Relaxed surfaces of BaC2 (C2/c)

Miller indices refer to the conventional cell with roughly a = 7.7 Å, b = 4.8 Å, c = 8.3 Å, beta = 110.2°. A slab's termination, or an adsorbate's site, needn't be the most stable one. Unless it was free, the lattice is the bulk crystal's, which may come from another functional.

A (10-1) slab (10 Ba and 20 C atoms), relaxed in r2SCAN:
30
Lattice="4.779 0 0 0 9.1941 0 0 0 29.0039" pbc="T T F"
C 3.102 3.4 8.087
C 4.066 7.997 8.087
Ba 1.543 0.717 8.172
Ba 0.847 5.314 8.172
C 4.086 2.653 8.313
C 3.082 7.25 8.313
C 1.664 0.813 11.055
C 0.725 5.41 11.055
Ba 3.873 2.779 11.289
Ba 3.296 7.376 11.289
C 0.723 0.143 11.544
C 1.666 4.74 11.544
C 4.055 2.862 14.27
C 3.113 7.459 14.27
Ba 0.893 0.22 14.502
Ba 1.497 4.817 14.502
C 3.113 2.175 14.734
C 4.055 6.772 14.734
C 0.723 0.296 17.46
C 1.666 4.893 17.46
Ba 3.296 2.257 17.715
Ba 3.873 6.854 17.715
C 0.725 4.224 17.949
C 1.664 8.821 17.949
C 3.082 2.383 20.691
C 4.086 6.981 20.691
Ba 0.847 4.319 20.831
Ba 1.543 8.916 20.831
C 4.066 1.636 20.917
C 3.102 6.233 20.917

A (111) slab (10 Ba and 20 C atoms), relaxed in r2SCAN:
30
Lattice="4.4744 0 0 -0.3328 9.473 0 0 0 30.1551" pbc="T T F"
C 1.108 0.835 8.183
Ba 3.11 8.364 8.338
C 1.648 5.437 8.584
C 0.868 6.42 8.572
Ba 3.892 3.518 8.755
C 1.751 1.559 8.982
C 3.33 8.394 11.226
Ba 1.32 6.223 11.623
C 3.554 4.284 11.724
C 4.012 3.119 11.789
Ba 1.759 1.19 11.896
C 3.878 8.501 12.349
C 1.422 5.924 14.551
Ba 3.839 3.831 14.845
C 1.601 1.869 14.877
C 2.175 0.828 15.278
Ba 4.079 8.338 15.31
C 2.021 6.246 15.604
C 4.04 3.669 17.806
Ba 2.017 1.507 18.259
C -0.111 7.885 18.431
C 3.905 9.051 18.366
Ba 2.123 5.946 18.532
C 0.113 3.776 18.929
C 2.025 1.138 21.173
Ba 4.026 8.652 21.4
C 2.576 5.749 21.583
C 1.795 6.733 21.572
Ba 0.333 3.806 21.817
C 2.669 1.862 21.972
